Relaxed surfaces of Y5Si4 (P21/c)

Miller indices refer to the conventional cell with roughly a = 14.7 Å, b = 7.7 Å, c = 7.5 Å, beta = 94.3°. A slab's termination, or an adsorbate's site, needn't be the most stable one. Unless it was free, the lattice is the bulk crystal's, which may come from another functional.

A (100) slab with Si2Y5 beyond the crystal's formula (30 Si and 40 Y atoms, net moment 0.5 μB), relaxed in r2SCAN:
70
Lattice="7.5367 0 0 0 7.6781 0 0 0 43.2792" pbc="T T F"
Si 2.181 3.851 7.787
Y 3.474 1.437 8.644
Y 7.342 2.512 8.641
Y 0.893 6.278 8.649
Y 4.586 5.117 8.655
Si 1.293 0.948 10.639
Si 5.076 2.873 10.648
Si 6.848 4.732 10.578
Si 3.098 6.796 10.565
Y 2.162 3.844 10.722
Y 5.932 7.672 10.7
Y 4.667 5.101 12.59
Y 0.895 6.423 12.586
Y 3.543 1.366 12.795
Y 7.311 2.466 12.803
Si 5.869 7.454 13.649
Si 2.097 4.073 13.67
Si 1.656 0.225 14.958
Si 5.421 3.616 14.961
Y 0.205 5.208 15.798
Y 3.972 6.307 15.797
Y 6.635 1.265 16.016
Y 2.866 2.574 16.019
Y 1.604 0.006 17.973
Si 4.446 0.825 17.972
Si 0.676 3.014 17.973
Y 5.372 3.833 17.975
Si 2.429 4.811 17.976
Si 6.197 6.707 17.973
Y 6.632 1.259 19.929
Y 2.864 2.579 19.93
Y 0.206 5.208 20.152
Y 3.974 6.309 20.151
Si 1.657 0.229 20.983
Si 5.426 3.61 20.983
Si 2.111 4.068 22.296
Si 5.88 7.449 22.296
Y 3.562 1.369 23.128
Y 7.331 2.47 23.127
Y 4.672 5.099 23.35
Y 0.905 6.419 23.35
Si 1.34 0.971 25.306
Si 5.108 2.868 25.304
Y 2.165 3.845 25.304
Si 6.86 4.665 25.307
Si 3.091 6.853 25.307
Y 5.933 7.672 25.306
Y 4.67 5.104 27.26
Y 0.901 6.413 27.263
Y 3.565 1.371 27.482
Y 7.332 2.471 27.481
Si 2.116 4.062 28.318
Si 5.881 7.453 28.321
Si 1.668 0.224 29.63
Si 5.439 3.605 29.609
Y 0.226 5.212 30.476
Y 3.994 6.312 30.484
Y 6.642 1.255 30.693
Y 2.87 2.577 30.69
Y 1.605 0.007 32.579
Y 5.375 3.834 32.557
Si 2.461 4.805 32.631
Si 6.244 6.73 32.641
Si 4.438 0.882 32.714
Si 0.689 2.946 32.701
Y 6.643 1.4 34.63
Y 2.95 2.561 34.624
Y 0.195 5.166 34.638
Y 4.062 6.241 34.635
Si 5.356 3.827 35.492

A (100) slab with Si2Y5 beyond the crystal's formula (62 Si and 80 Y atoms, net moment 4.4 μB), relaxed in r2SCAN:
142
Lattice="7.6781 0 0 0 15.0734 0 0 0 43.2792" pbc="T T F"
Si 0.025 1.555 7.763
Si 3.834 5.341 7.76
Si 7.662 9.129 7.769
Y 5.251 2.953 8.612
Y 1.423 3.977 8.598
Y 6.248 6.719 8.608
Y 2.431 7.738 8.608
Y 1.295 11.5 8.64
Y 2.379 0.236 8.657
Y 5.289 10.457 8.668
Y 6.416 14.257 8.658
Si 4.726 0.679 10.542
Si 6.819 4.48 10.593
Si 4.694 8.244 10.597
Si 2.9 10.01 10.623
Si 6.793 11.992 10.608
Y 0.01 1.62 10.709
Si 2.909 2.445 10.651
Y 3.841 5.366 10.683
Si 0.928 6.214 10.659
Y 7.668 9.117 10.714
Y 3.846 12.907 10.694
Si 0.966 13.757 10.665
Y 5.102 2.87 12.598
Y 6.413 6.635 12.615
Y 5.097 10.417 12.6
Y 6.415 14.179 12.592
Y 2.474 0.223 12.795
Y 1.378 3.991 12.814
Y 2.467 7.757 12.807
Y 1.378 11.527 12.8
Si 4.062 12.978 13.65
Si 7.45 1.667 13.663
Si 4.064 5.432 13.661
Si 7.448 9.205 13.665
Si 3.615 2.115 14.957
Si 0.228 5.884 14.966
Si 3.61 9.65 14.959
Si 0.223 13.42 14.962
Y 6.31 3.568 15.8
Y 5.204 7.335 15.803
Y 6.312 11.102 15.803
Y 5.212 14.87 15.795
Y 1.267 0.901 16.019
Y 2.574 4.669 16.025
Y 1.264 8.44 16.024
Y 2.572 12.209 16.017
Si 6.707 1.341 17.972
Y 3.835 2.163 17.977
Si 0.827 3.091 17.971
Si 4.812 5.109 17.973
Y 0.007 5.933 17.98
Si 3.013 6.86 17.973
Si 6.704 8.877 17.974
Y 3.831 9.702 17.977
Si 0.826 10.629 17.971
Si 4.811 12.647 17.971
Y 0.007 13.47 17.978
Si 3.013 14.396 17.97
Y 1.257 0.906 19.929
Y 2.584 4.674 19.929
Y 1.255 8.444 19.93
Y 2.583 12.213 19.929
Y 6.309 3.565 20.153
Y 5.208 7.335 20.152
Y 6.307 11.103 20.152
Y 5.21 14.87 20.152
Si 3.607 2.112 20.981
Si 0.233 5.881 20.982
Si 3.606 9.65 20.982
Si 0.232 13.417 20.982
Si 7.446 1.656 22.297
Si 4.072 5.424 22.297
Si 7.445 9.193 22.297
Si 4.071 12.962 22.298
Y 2.469 0.203 23.127
Y 1.371 3.971 23.128
Y 2.47 7.739 23.127
Y 1.369 11.508 23.126
Y 5.095 2.861 23.35
Y 6.423 6.63 23.349
Y 5.094 10.399 23.35
Y 6.421 14.168 23.35
Si 4.665 0.677 25.31
Y 7.671 1.604 25.301
Si 2.867 2.427 25.308
Si 6.852 4.444 25.308
Y 3.847 5.371 25.302
Si 0.974 6.196 25.305
Si 4.665 8.213 25.307
Y 7.671 9.141 25.299
Si 2.866 9.965 25.306
Si 6.851 11.982 25.309
Y 3.844 12.911 25.302
Si 0.971 13.732 25.307
Y 5.106 2.864 27.263
Y 6.414 6.633 27.256
Y 5.104 10.404 27.254
Y 6.411 14.172 27.26
Y 2.466 0.203 27.484
Y 1.367 3.971 27.477
Y 2.474 7.738 27.476
Y 1.368 11.505 27.48
Si 7.455 1.653 28.317
Si 4.068 5.423 28.32
Si 7.45 9.189 28.313
Si 4.063 12.958 28.322
Si 3.616 2.095 29.629
Si 0.23 5.868 29.615
Si 3.614 9.641 29.618
Si 0.228 13.406 29.617
Y 6.3 3.546 30.479
Y 5.211 7.316 30.472
Y 6.3 11.083 30.465
Y 5.204 14.85 30.484
Y 1.263 0.895 30.687
Y 2.581 4.656 30.68
Y 1.265 8.438 30.665
Y 2.576 12.203 30.681
Si 6.713 1.317 32.614
Y 3.832 2.166 32.585
Y 0.01 5.956 32.566
Si 6.75 8.86 32.62
Y 3.837 9.707 32.596
Si 4.769 12.628 32.628
Y 7.668 13.453 32.57
Si 0.885 3.081 32.671
Si 4.778 5.063 32.656
Si 2.984 6.83 32.683
Si 0.859 10.593 32.687
Si 2.953 14.394 32.737
Y 1.262 0.817 34.622
Y 6.383 3.573 34.639
Y 2.389 4.617 34.612
Y 5.299 14.838 34.622
Y 5.248 7.335 34.671
Y 1.43 8.354 34.671
Y 6.255 11.097 34.681
Y 2.427 12.12 34.667
Si 0.016 5.944 35.51
Si 3.844 9.733 35.519
Si 7.654 13.518 35.516

A (100) slab (16 Si and 20 Y atoms, net moment 2.2 μB), relaxed in r2SCAN:
36
Lattice="7.5367 0 0 0 7.6781 0 0 0 28.7115" pbc="T T F"
Si 5.323 3.845 7.803
Si 1.555 7.672 7.803
Y 6.718 1.426 8.623
Y 2.95 2.413 8.623
Y 0.186 5.253 8.614
Y 3.954 6.264 8.614
Si 4.478 0.854 10.632
Si 0.71 2.985 10.632
Y 1.59 0 10.716
Y 5.358 3.839 10.716
Si 2.43 4.764 10.699
Si 6.198 6.753 10.699
Y 6.641 1.267 12.654
Y 2.872 2.573 12.654
Y 0.211 5.215 12.855
Y 3.98 6.302 12.855
Si 1.665 0.223 13.703
Si 5.433 3.616 13.703
Si 2.104 4.062 15.008
Si 5.872 7.455 15.008
Y 3.557 1.376 15.857
Y 7.325 2.463 15.857
Y 4.664 5.106 16.058
Y 0.896 6.412 16.058
Y 5.947 0 17.995
Si 1.338 0.925 18.013
Si 5.107 2.914 18.013
Y 2.178 3.84 17.995
Si 6.827 4.693 18.08
Si 3.059 6.824 18.08
Y 3.582 1.414 20.097
Y 7.351 2.425 20.097
Y 4.587 5.265 20.089
Y 0.819 6.252 20.089
Si 5.982 0.006 20.908
Si 2.213 3.833 20.908

A (100) slab with Si2Y10 beyond the crystal's formula (58 Si and 80 Y atoms, net moment 10.6 μB), relaxed in r2SCAN:
138
Lattice="7.6781 0 0 0 15.0734 0 0 0 43.3431" pbc="T T F"
Si 3.829 2.193 7.816
Y 1.4 0.912 8.692
Y 6.25 3.475 8.685
Y 2.562 4.614 8.694
Y 5.191 7.336 8.747
Y 5.154 14.86 8.677
Y 1.313 8.409 8.754
Y 6.298 11.063 8.752
Y 2.554 12.153 8.754
Si 0.89 3.113 10.612
Si 2.924 6.89 10.62
Si 0.906 10.654 10.609
Si 2.941 14.395 10.617
Si 6.727 1.296 10.677
Si 4.807 5.088 10.679
Si 6.706 8.84 10.692
Si 4.814 12.606 10.697
Y 3.836 2.17 10.75
Y 7.672 5.936 10.756
Y 3.83 9.711 10.798
Y 0.012 13.483 10.754
Y 1.259 0.91 12.617
Y 2.575 4.678 12.617
Y 1.253 8.435 12.623
Y 2.579 12.215 12.625
Y 6.311 3.554 12.832
Y 5.204 7.32 12.842
Y 6.306 11.1 12.852
Y 5.222 14.869 12.851
Si 3.599 2.109 13.715
Si 0.23 5.874 13.709
Si 3.596 9.645 13.724
Si 0.238 13.417 13.706
Si 7.442 1.643 14.992
Si 4.067 5.415 14.996
Si 7.443 9.188 15
Si 4.078 12.949 14.999
Y 2.468 0.199 15.838
Y 1.376 3.967 15.836
Y 2.46 7.736 15.847
Y 1.377 11.504 15.847
Y 5.096 2.859 16.073
Y 6.418 6.628 16.073
Y 5.096 10.394 16.082
Y 6.423 14.161 16.077
Si 4.674 0.655 18.038
Y 0.029 1.604 17.951
Si 2.858 2.462 18.04
Si 6.844 4.424 18.036
Y 3.811 5.371 17.953
Si 0.979 6.229 18.041
Si 4.672 8.191 18.042
Y 0.026 9.14 17.957
Si 2.856 9.999 18.046
Si 6.845 11.96 18.043
Y 3.812 12.909 17.957
Si 0.983 13.768 18.043
Y 5.208 2.886 19.893
Y 6.309 6.653 19.896
Y 5.207 10.424 19.897
Y 6.31 14.193 19.895
Y 2.425 0.264 20.184
Y 1.415 4.029 20.182
Y 2.423 7.796 20.184
Y 1.415 11.568 20.186
Si 7.476 1.59 21.058
Si 4.04 5.355 21.056
Si 7.476 9.126 21.059
Si 4.042 12.898 21.061
Si 3.636 3.296 22.282
Si 0.202 7.067 22.284
Si 3.638 10.839 22.287
Si 0.202 14.603 22.285
Y 5.253 0.857 23.159
Y 6.263 4.626 23.157
Y 5.255 8.397 23.16
Y 6.264 12.165 23.161
Y 1.368 2.001 23.448
Y 2.471 5.77 23.446
Y 1.37 9.54 23.447
Y 2.47 13.307 23.451
Si 3.004 0.465 25.305
Si 6.695 2.426 25.3
Si 0.833 4.233 25.3
Si 4.822 6.195 25.297
Si 3.006 8.003 25.301
Si 6.699 9.965 25.302
Si 0.834 11.77 25.307
Si 4.82 13.732 25.303
Y 3.866 3.285 25.386
Y 7.652 7.054 25.387
Y 3.867 10.823 25.39
Y 7.65 14.59 25.393
Y 1.255 2.033 27.266
Y 2.582 5.8 27.261
Y 1.26 9.566 27.27
Y 2.582 13.335 27.271
Y 5.21 0.921 27.506
Y 6.301 4.689 27.496
Y 5.218 8.458 27.496
Y 6.303 12.227 27.507
Si 3.6 3.245 28.344
Si 0.235 7.006 28.343
Si 3.611 10.779 28.347
Si 0.236 14.55 28.351
Si 7.44 2.777 29.637
Si 4.083 6.549 29.619
Si 7.448 10.319 29.634
Si 4.079 14.085 29.628
Y 2.456 1.325 30.492
Y 1.372 5.093 30.491
Y 2.474 8.874 30.501
Y 1.367 12.64 30.512
Y 6.419 0.21 30.726
Y 5.099 3.979 30.718
Y 6.425 7.758 30.72
Y 5.103 11.516 30.726
Y 3.848 6.482 32.545
Y 7.666 2.71 32.589
Si 2.864 3.588 32.646
Y 0.006 10.258 32.588
Y 3.842 14.024 32.593
Si 4.737 1.798 32.726
Si 6.772 5.539 32.734
Si 0.972 7.354 32.651
Si 4.754 9.304 32.723
Si 2.871 11.105 32.664
Si 6.788 13.081 32.731
Si 0.951 14.897 32.666
Y 5.124 4.041 34.589
Y 1.38 5.131 34.591
Y 6.365 7.785 34.589
Y 2.487 8.858 34.596
Y 5.116 11.579 34.649
Y 6.278 0.209 34.651
Y 2.525 1.334 34.666
Y 1.428 12.719 34.658
Si 3.849 14.001 35.527

A (100) slab with Y5 beyond the crystal's formula (28 Si and 40 Y atoms, net moment 9.2 μB), relaxed in r2SCAN:
68
Lattice="7.5367 0 0 0 7.6781 0 0 0 41.583" pbc="T T F"
Y 4.59 1.382 7.866
Y 0.822 2.457 7.866
Y 5.712 5.119 7.896
Y 1.943 6.398 7.896
Si 0.434 4.733 9.747
Si 4.202 6.784 9.747
Si 2.348 0.973 9.841
Si 6.116 2.866 9.841
Y 7.015 0.026 9.85
Y 3.247 3.813 9.85
Y 5.738 5.205 11.687
Y 1.969 6.312 11.687
Y 4.574 1.397 11.994
Y 0.805 2.442 11.994
Si 3.267 4.041 12.865
Si 7.036 7.477 12.865
Si 1.586 0.206 14.082
Si 5.354 3.633 14.082
Y 0.258 5.252 14.948
Y 4.027 6.266 14.948
Y 6.652 1.372 15.251
Y 2.884 2.467 15.251
Si 4.422 0.83 17.108
Si 0.654 3.009 17.108
Si 2.459 4.819 17.1
Si 6.227 6.698 17.1
Y 5.369 3.87 17.186
Y 1.601 7.648 17.186
Y 6.625 1.255 19.066
Y 2.856 2.584 19.066
Y 0.198 5.212 19.306
Y 3.966 6.305 19.306
Si 1.648 0.239 20.148
Si 5.416 3.6 20.148
Si 2.121 4.078 21.435
Si 5.889 7.439 21.435
Y 3.57 1.373 22.277
Y 7.339 2.466 22.277
Y 4.68 5.094 22.517
Y 0.912 6.423 22.517
Y 5.936 0.03 24.397
Y 2.167 3.809 24.397
Si 1.31 0.98 24.483
Si 5.078 2.859 24.483
Si 6.883 4.669 24.475
Si 3.114 6.848 24.475
Y 4.653 5.211 26.332
Y 0.884 6.306 26.332
Y 3.51 1.413 26.635
Y 7.278 2.426 26.635
Si 2.182 4.045 27.501
Si 5.951 7.472 27.501
Si 0.501 0.202 28.718
Si 4.269 3.638 28.718
Y 6.731 5.236 29.589
Y 2.963 6.281 29.589
Y 5.567 1.366 29.896
Y 1.799 2.473 29.896
Y 4.29 3.865 31.733
Si 1.421 4.812 31.742
Si 5.189 6.705 31.742
Y 0.521 7.652 31.733
Si 3.334 0.894 31.836
Si 7.103 2.945 31.836
Y 5.593 1.28 33.687
Y 1.825 2.559 33.687
Y 6.715 5.221 33.717
Y 2.947 6.296 33.717

A (100) slab with Y beyond the crystal's formula (60 Si and 76 Y atoms, net moment 9.4 μB), relaxed in r2SCAN:
136
Lattice="7.5367 0 0 0 15.3561 0 0 0 43.2792" pbc="T T F"
Si 6.046 7.678 7.785
Si 2.277 11.518 7.785
Y 4.782 5.303 8.689
Y 0.851 6.407 8.743
Y 3.624 9.076 8.651
Y 7.393 10.12 8.651
Y 4.619 12.788 8.744
Y 1.013 13.893 8.689
Y 5.971 0.207 10.47
Y 2.203 3.632 10.47
Si 1.386 0.814 10.633
Si 5.155 3.025 10.632
Si 6.925 4.737 10.619
Si 3.14 6.762 10.577
Si 6.909 12.433 10.578
Si 3.156 14.458 10.62
Si 1.374 8.602 10.694
Si 5.142 10.594 10.694
Y 5.99 7.724 10.77
Y 2.222 11.472 10.77
Y 4.674 5.094 12.593
Y 0.977 6.37 12.588
Y 4.745 12.825 12.589
Y 0.905 14.101 12.594
Y 3.607 1.387 12.847
Y 7.376 2.452 12.847
Y 3.618 9.059 12.865
Y 7.386 10.137 12.865
Si 2.145 4.018 13.582
Si 5.913 15.177 13.582
Si 5.936 7.43 13.695
Si 2.167 11.766 13.695
Si 1.67 0.24 14.955
Si 5.438 3.598 14.954
Si 1.661 7.906 14.96
Si 5.429 11.291 14.961
Y 0.205 5.216 15.781
Y 3.99 6.327 15.804
Y 0.221 12.868 15.805
Y 3.973 13.978 15.782
Y 6.636 1.249 16.013
Y 2.868 2.589 16.012
Y 6.64 8.954 16.044
Y 2.872 10.243 16.044
Y 1.611 0.006 17.971
Si 4.449 0.827 17.966
Si 0.681 3.01 17.965
Y 5.38 3.833 17.968
Si 2.434 4.81 17.962
Si 6.207 6.703 17.976
Y 1.608 7.68 17.983
Si 4.451 8.501 17.984
Si 0.682 10.696 17.985
Y 5.376 11.516 17.986
Si 2.439 12.493 17.979
Si 6.202 14.384 17.964
Y 6.636 1.259 19.924
Y 2.868 2.579 19.924
Y 6.638 8.937 19.937
Y 2.869 10.26 19.938
Y 0.212 5.201 20.146
Y 3.983 6.308 20.147
Y 0.212 12.889 20.154
Y 3.978 13.992 20.153
Si 1.658 0.229 20.982
Si 5.428 3.61 20.975
Si 1.663 7.902 20.98
Si 5.429 11.293 20.987
Si 2.108 4.063 22.292
Si 5.874 7.454 22.299
Si 2.108 11.746 22.304
Si 5.879 15.128 22.298
Y 3.558 1.364 23.127
Y 7.324 2.467 23.125
Y 3.554 9.048 23.132
Y 7.325 10.155 23.133
Y 4.667 5.096 23.342
Y 0.898 6.419 23.343
Y 4.669 12.777 23.356
Y 0.901 14.098 23.355
Si 1.334 0.972 25.315
Si 5.098 2.863 25.3
Y 2.16 3.84 25.293
Si 6.854 4.66 25.294
Si 3.085 6.855 25.296
Y 5.928 7.676 25.296
Si 1.329 8.653 25.303
Si 5.102 10.546 25.318
Y 2.157 11.523 25.311
Si 6.855 12.346 25.315
Si 3.087 14.529 25.314
Y 5.925 15.351 25.308
Y 4.665 5.114 27.235
Y 0.896 6.402 27.236
Y 4.668 12.768 27.267
Y 0.9 14.107 27.267
Y 3.563 1.378 27.497
Y 7.316 2.488 27.474
Y 3.547 9.029 27.475
Y 7.331 10.14 27.498
Si 2.108 4.066 28.318
Si 5.876 7.45 28.319
Si 2.098 11.758 28.325
Si 5.867 15.116 28.324
Si 5.37 3.59 29.584
Si 1.601 7.927 29.584
Si 1.624 0.179 29.697
Si 5.392 11.338 29.697
Y 0.151 5.219 30.415
Y 3.919 6.297 30.415
Y 0.161 12.904 30.432
Y 3.93 13.969 30.432
Y 6.632 1.255 30.686
Y 2.792 2.531 30.69
Y 6.56 8.986 30.691
Y 2.863 10.262 30.686
Y 5.315 3.884 32.509
Y 1.546 7.632 32.509
Si 2.394 4.762 32.585
Si 6.163 6.755 32.585
Si 2.382 12.331 32.647
Si 6.151 14.542 32.646
Si 4.381 0.898 32.659
Si 0.628 2.923 32.701
Si 4.396 8.594 32.702
Si 0.612 10.619 32.66
Y 5.333 11.724 32.809
Y 1.565 15.149 32.809
Y 2.918 2.568 34.536
Y 6.686 8.949 34.536
Y 6.524 1.463 34.59
Y 0.144 5.237 34.628
Y 3.912 6.28 34.628
Y 2.755 10.053 34.59
Si 5.26 3.838 35.494
Si 1.491 7.679 35.494

A (100) slab with Si2Y7 beyond the crystal's formula (62 Si and 82 Y atoms, net moment 8.9 μB), relaxed in r2SCAN:
144
Lattice="7.6781 0 0 0 15.0734 0 0 0 47.5366" pbc="T T F"
Y 1.411 3.585 8.323
Si 3.654 2.285 9.767
Si 0.112 5.794 9.764
Si 3.877 9.686 9.883
Y 5.273 7.281 10.737
Y 1.326 0.89 10.821
Y 6.289 3.486 10.765
Y 1.453 8.306 10.757
Y 6.216 11.059 10.781
Y 2.598 12.107 10.768
Y 5.091 14.903 10.751
Y 2.495 4.634 11.042
Si 0.896 10.616 12.643
Si 6.757 8.829 12.747
Si 2.918 14.388 12.705
Si 6.684 1.266 12.781
Si 0.836 3.061 12.825
Si 4.833 5.079 12.836
Y 0 5.925 12.838
Si 3.013 6.881 12.798
Y 3.855 9.69 12.833
Si 4.798 12.616 12.773
Y 7.668 13.456 12.812
Y 3.813 2.157 12.863
Y 1.243 0.863 14.738
Y 1.273 8.44 14.715
Y 2.566 12.195 14.695
Y 2.587 4.664 14.766
Y 6.313 11.07 14.905
Y 5.195 14.828 14.919
Y 6.312 3.542 14.968
Y 5.236 7.331 14.962
Si 3.602 2.079 15.814
Si 0.243 5.881 15.819
Si 3.606 9.648 15.804
Si 0.211 13.375 15.778
Si 7.45 1.646 17.11
Si 4.082 5.41 17.115
Si 7.443 9.175 17.078
Si 4.054 12.948 17.085
Y 2.467 0.205 17.949
Y 2.467 7.729 17.932
Y 1.376 11.5 17.919
Y 1.371 3.97 17.957
Y 5.091 2.85 18.178
Y 6.426 6.62 18.182
Y 5.1 10.396 18.161
Y 6.416 14.159 18.154
Y 0.031 9.14 20.041
Y 3.811 12.904 20.041
Si 4.672 0.65 20.139
Y 0.023 1.598 20.055
Si 2.855 2.46 20.149
Si 6.844 4.42 20.147
Y 3.812 5.37 20.062
Si 0.984 6.232 20.145
Si 4.674 8.193 20.133
Si 2.862 9.995 20.131
Si 6.845 11.96 20.125
Si 0.975 13.761 20.133
Y 5.205 2.885 22
Y 6.31 6.659 21.993
Y 5.212 10.424 21.984
Y 6.308 14.187 21.993
Y 2.421 0.254 22.277
Y 1.416 4.031 22.288
Y 2.426 7.803 22.283
Y 1.414 11.562 22.273
Si 4.037 12.887 23.146
Si 7.476 1.588 23.156
Si 4.044 5.366 23.165
Si 7.476 9.128 23.155
Si 3.641 3.307 24.391
Si 0.202 7.066 24.382
Si 3.634 10.828 24.371
Si 0.202 14.606 24.381
Y 6.262 12.163 25.249
Y 5.257 0.866 25.26
Y 6.264 4.632 25.264
Y 5.252 8.39 25.253
Y 1.37 2.007 25.544
Y 1.368 9.535 25.544
Y 2.473 13.309 25.537
Y 2.466 5.769 25.552
Si 3.006 0.47 27.397
Si 6.703 2.433 27.404
Si 0.833 4.233 27.412
Si 4.816 6.199 27.405
Si 3.004 8.001 27.404
Si 6.694 9.962 27.392
Si 0.834 11.773 27.39
Si 4.823 13.733 27.388
Y 3.868 3.289 27.496
Y 7.647 7.054 27.495
Y 3.866 10.824 27.474
Y 7.655 14.596 27.481
Y 1.262 2.034 29.383
Y 2.578 5.798 29.376
Y 1.252 9.574 29.355
Y 2.588 13.343 29.358
Y 5.211 0.916 29.588
Y 6.302 4.694 29.617
Y 5.211 8.465 29.604
Y 6.307 12.224 29.579
Si 3.596 10.783 30.422
Si 0.228 14.548 30.427
Si 3.624 3.246 30.451
Si 0.235 7.018 30.458
Si 4.072 6.546 31.732
Si 7.435 10.312 31.718
Si 4.076 14.115 31.722
Si 7.468 2.819 31.758
Y 2.483 1.365 32.617
Y 1.365 5.124 32.632
Y 2.442 8.863 32.574
Y 1.366 12.652 32.569
Y 6.435 0.257 32.798
Y 5.112 3.999 32.842
Y 6.406 7.754 32.822
Y 5.091 11.53 32.771
Y 0.01 2.738 34.725
Y 3.823 6.504 34.704
Si 4.665 9.313 34.739
Y 0 10.268 34.699
Si 2.845 11.115 34.7
Si 6.842 13.132 34.711
Y 3.865 14.037 34.674
Si 4.76 1.806 34.831
Si 2.88 3.578 34.764
Si 0.921 7.365 34.79
Si 0.994 14.928 34.756
Si 6.782 5.578 34.893
Y 5.183 11.56 36.495
Y 6.352 0.23 36.716
Y 2.587 1.29 36.785
Y 5.08 4.087 36.769
Y 1.462 5.135 36.755
Y 6.226 7.887 36.779
Y 2.405 8.913 36.799
Y 1.39 12.708 36.771
Si 3.801 6.507 37.653
Si 7.566 10.4 37.773
Si 4.024 13.909 37.77
Y 6.267 12.609 39.213

A (100) slab with Y3 beyond the crystal's formula (20 Si and 28 Y atoms, net moment 10.6 μB), relaxed in r2SCAN:
48
Lattice="7.5367 0 0 0 7.6781 0 0 0 33.3861" pbc="T T F"
Y 6.354 1.176 7.653
Y 2.586 2.663 7.653
Y 7.364 5.261 8.227
Y 3.596 6.256 8.227
Si 1.397 0.347 8.709
Si 5.165 3.492 8.709
Si 2.086 4.134 9.978
Si 5.854 7.383 9.978
Y 3.557 1.395 10.788
Y 7.325 2.444 10.788
Y 4.687 5.074 11.153
Y 0.919 6.443 11.153
Y 5.931 0.048 13.002
Si 1.304 0.99 13.049
Si 5.072 2.849 13.049
Y 2.163 3.791 13.002
Si 6.89 4.649 13.067
Si 3.122 6.868 13.067
Y 4.648 5.204 14.914
Y 0.879 6.313 14.914
Y 3.509 1.42 15.212
Y 7.277 2.419 15.212
Si 2.179 4.035 16.07
Si 5.948 7.482 16.07
Si 0.469 0.196 17.316
Si 4.237 3.643 17.316
Y 6.676 5.259 18.174
Y 2.908 6.258 18.174
Y 5.537 1.365 18.472
Y 1.769 2.474 18.472
Si 3.294 0.81 20.319
Si 7.063 3.029 20.319
Si 1.344 4.829 20.337
Si 5.112 6.688 20.337
Y 4.253 3.887 20.384
Y 0.485 7.63 20.384
Y 5.498 1.235 22.233
Y 1.729 2.604 22.233
Y 6.628 5.234 22.598
Y 2.86 6.283 22.598
Si 0.562 0.295 23.408
Si 4.331 3.544 23.408
Si 1.251 4.186 24.677
Si 5.019 7.331 24.677
Y 2.821 1.422 25.159
Y 6.589 2.417 25.159
Y 3.83 5.015 25.733
Y 0.062 6.502 25.733

A (100) slab with Y3 beyond the crystal's formula (60 Si and 78 Y atoms, net moment 10 μB), relaxed in r2SCAN:
138
Lattice="10.7589 0 0 0.1999 10.7571 0 0 0 43.3431" pbc="T T F"
Si 6.547 4.282 7.817
Si 6.648 9.64 7.82
Y 7.349 1.57 8.6
Y 3.971 3.445 8.716
Y 9.146 4.974 8.733
Y 5.823 6.967 8.668
Y 9.23 8.932 8.716
Y 4.089 10.496 8.729
Y 0.393 1.552 8.776
Si 9.247 2.819 10.643
Si 8.046 6.972 10.643
Si 10.505 6.976 10.6
Si 3.956 8.207 10.632
Si 9.196 0.287 10.696
Si 2.548 1.612 10.656
Si 5.148 1.61 10.715
Y 1.217 4.336 10.704
Si 3.876 5.674 10.698
Y 1.318 9.5 10.689
Y 6.581 4.224 10.765
Y 6.688 9.658 10.766
Y 0.294 1.527 12.617
Y 9.33 5.133 12.622
Y 5.709 6.919 12.649
Y 4.029 10.514 12.63
Y 3.859 3.508 12.837
Y 9.342 8.886 12.835
Y 7.291 1.589 12.893
Y 1.988 6.951 12.916
Si 1.106 4.053 13.673
Si 6.814 4.374 13.722
Si 6.576 9.414 13.721
Si 1.51 9.723 13.675
Si 9.442 1.024 14.998
Si 4.394 1.343 14.995
Si 4.146 6.393 15.015
Si 9.877 6.725 14.985
Y 1.617 1.88 15.84
Y 7.101 7.258 15.847
Y 3.676 9.179 15.847
Y 8.945 3.801 15.855
Y 6.918 0.234 16.086
Y 5.218 3.85 16.078
Y 1.624 5.598 16.084
Y 10.698 9.235 16.067
Y 4.234 1.127 17.956
Y 9.657 1.167 17.956
Si 7.063 2.575 18.042
Si 2.875 3.741 18.039
Si 0.309 3.761 18.044
Si 7.092 5.141 18.044
Y 4.374 6.546 17.961
Y 9.714 6.508 17.952
Si 1.78 7.953 18.036
Si 5.79 9.142 18.044
Si 8.357 9.122 18.038
Si 1.812 10.516 18.038
Y 6.974 0.331 19.896
Y 5.117 3.792 19.897
Y 1.692 5.71 19.894
Y 10.599 9.17 19.893
Y 1.545 1.887 20.186
Y 8.942 3.87 20.185
Y 7.024 7.269 20.187
Y 3.662 9.249 20.184
Si 9.501 0.993 21.059
Si 4.409 1.277 21.06
Si 4.217 6.374 21.062
Si 9.888 6.657 21.059
Si 0.286 4.901 22.283
Si 5.953 5.185 22.284
Si 5.766 10.278 22.284
Si 0.678 10.561 22.281
Y 6.512 2.308 23.158
Y 3.149 4.291 23.158
Y 1.233 7.687 23.159
Y 8.629 9.666 23.156
Y 3.002 0.468 23.449
Y 10.336 2.386 23.446
Y 8.48 5.847 23.447
Y 5.055 7.765 23.45
Si 8.362 1.037 25.299
Si 1.82 2.437 25.304
Si 4.386 2.417 25.299
Si 8.39 3.603 25.301
Si 3.082 6.419 25.306
Si 7.297 7.813 25.305
Si 9.863 7.793 25.299
Si 3.114 8.982 25.307
Y 5.797 5.011 25.387
Y 0.46 5.051 25.387
Y 0.52 10.389 25.382
Y 5.94 10.427 25.391
Y 3.07 0.581 27.259
Y 10.235 2.328 27.265
Y 8.536 5.944 27.257
Y 4.955 7.7 27.276
Y 6.509 2.377 27.488
Y 3.077 4.298 27.503
Y 1.219 7.756 27.497
Y 8.553 9.677 27.496
Si 0.301 4.835 28.348
Si 6.011 5.154 28.345
Si 0.749 10.542 28.328
Si 5.777 10.21 28.358
Si 8.64 1.804 29.621
Si 9.078 7.521 29.622
Si 3.588 2.125 29.67
Si 3.385 7.212 29.669
Y 2.907 9.984 30.427
Y 0.836 2.67 30.506
Y 8.162 4.589 30.45
Y 6.311 8.05 30.508
Y 6.123 1.045 30.721
Y 4.4 4.651 30.726
Y 0.865 6.421 30.713
Y 9.944 10.016 30.694
Si 0.819 0.504 32.645
Y 3.478 1.842 32.639
Y 8.872 1.955 32.578
Si 10.306 4.568 32.628
Si 6.258 5.891 32.647
Y 8.966 7.277 32.578
Si 6.206 3.359 32.7
Si 2.147 4.566 32.687
Y 3.577 7.435 32.654
Si 0.939 8.729 32.711
Si 5.148 9.96 32.743
Si 7.607 9.963 32.7
Y 6.307 1.204 34.61
Y 0.724 2.733 34.627
Y 4.301 4.626 34.567
Y 0.806 6.439 34.614
Y 6.424 8.003 34.627
Y 8.105 4.608 34.743
Y 9.831 9.968 34.675
Si 8.906 1.896 35.526
Si 9.005 7.295 35.523
